Relaxed surfaces of GeO2 (P42/mnm)

Miller indices refer to the conventional cell with roughly a = 4.4 Å, c = 2.9 Å. A slab's termination, or an adsorbate's site, needn't be the most stable one. Unless it was free, the lattice is the bulk crystal's, which may come from another functional.

A (100) slab with H2O added as an adsorbate (8 Ge, 2 H and 17 O atoms), relaxed in r2SCAN with the first 8 atoms held:
27
Lattice="2.87 4.4106 0 -2.87 4.4106 0 0 0 22.2271" pbc="T T F"
O -1.43 3.74 5.59
O 1.441 3.739 5.59
Ge 0.005 4.268 6.557
Ge 0.005 8.679 6.558
O -1.437 5.353 7.326
O 1.433 5.353 7.325
O -0.001 3.07 7.949
O 0 7.481 7.95
Ge 1.432 6.546 8.748
Ge -1.436 6.559 8.766
O -0.003 1.272 9.59
O -0.001 5.69 9.599
O -1.425 3.473 10.126
O 1.423 3.476 10.146
Ge -0.029 4.35 10.987
Ge 0.028 8.769 10.955
O 1.438 5.202 11.772
O -1.437 5.276 11.824
O 0.037 7.512 12.34
O -0.044 3.07 12.437
Ge 1.393 6.458 13.047
Ge -1.39 6.674 13.358
O -0.079 1.397 14.122
O 0.062 5.829 14.073
H 2.561 4.855 14.392
O 1.535 3.583 14.598
H 0.732 4.131 14.6

A (100) slab with H2O added as an adsorbate (8 Ge, 2 H and 17 O atoms), relaxed in r2SCAN with the first 8 atoms held:
27
Lattice="2.87 4.4106 0 -2.87 4.4106 0 0 0 22.2271" pbc="T T F"
O -1.43 3.74 5.59
O 1.441 3.739 5.59
Ge 0.005 4.268 6.557
Ge 0.005 8.679 6.558
O -1.437 5.353 7.326
O 1.433 5.353 7.325
O -0.001 3.07 7.949
O 0 7.481 7.95
Ge -1.437 6.547 8.75
Ge 1.433 6.556 8.763
O -0.001 1.274 9.592
O -0.003 5.685 9.592
O -1.437 3.474 10.143
O 1.433 3.477 10.131
Ge 0.016 4.351 10.971
Ge -0.02 8.761 10.971
O -1.437 5.232 11.762
O 1.434 5.287 11.805
O 0.026 3.118 12.4
O -0.03 7.528 12.398
Ge -1.437 6.457 13.088
Ge 1.432 6.566 13.285
O 0.043 1.426 14.094
O -0.048 5.835 14.09
H -2.203 4.251 14.543
O -1.442 3.621 14.641
H -0.673 4.24 14.553

A (100) slab with NH3 added as an adsorbate (8 Ge, 3 H, 1 N and 16 O atoms), relaxed in r2SCAN with the first 8 atoms held:
28
Lattice="2.87 4.4106 0 -2.87 4.4106 0 0 0 22.2271" pbc="T T F"
O -1.43 3.74 5.59
O 1.441 3.739 5.59
Ge 0.005 4.268 6.557
Ge 0.005 8.679 6.558
O -1.437 5.353 7.326
O 1.433 5.353 7.325
O -0.001 3.07 7.949
O 0 7.481 7.95
Ge 1.433 6.547 8.75
Ge -1.437 6.556 8.763
O -0.003 1.276 9.594
O -0.001 5.687 9.594
O -1.436 3.478 10.129
O 1.433 3.477 10.142
Ge -0.021 4.35 10.971
Ge 0.018 8.761 10.971
O 1.433 5.227 11.766
O -1.437 5.286 11.808
O -0.03 3.115 12.396
O 0.027 7.527 12.397
Ge 1.43 6.448 13.09
Ge -1.44 6.584 13.282
O -0.053 1.431 14.1
O 0.044 5.845 14.103
H 0.619 4.182 14.709
H 2.236 4.191 14.7
N 1.431 3.555 14.757
H 1.439 3.038 15.626

A (100) slab (8 Ge and 16 O atoms), relaxed in r2SCAN with the first 8 atoms held:
24
Lattice="2.87 4.4106 0 -2.87 4.4106 0 0 0 22.2271" pbc="T T F"
O -1.43 3.74 5.59
O 1.441 3.739 5.59
Ge 0.005 4.268 6.557
Ge 0.005 8.679 6.558
O -1.437 5.353 7.326
O 1.433 5.353 7.325
O -0.001 3.07 7.949
O 0 7.481 7.95
Ge -1.437 6.552 8.757
Ge 1.433 6.551 8.756
O -0.002 1.277 9.595
O -0.002 5.688 9.595
O -1.437 3.482 10.132
O 1.433 3.483 10.131
Ge -0.002 4.346 10.97
Ge -0.002 8.756 10.97
O -1.437 5.274 11.778
O 1.433 5.274 11.778
O -0.002 3.147 12.401
O -0.003 7.557 12.401
Ge -1.438 6.473 13.169
Ge 1.432 6.473 13.169
O -0.004 1.534 14.137
O -0.003 5.945 14.137
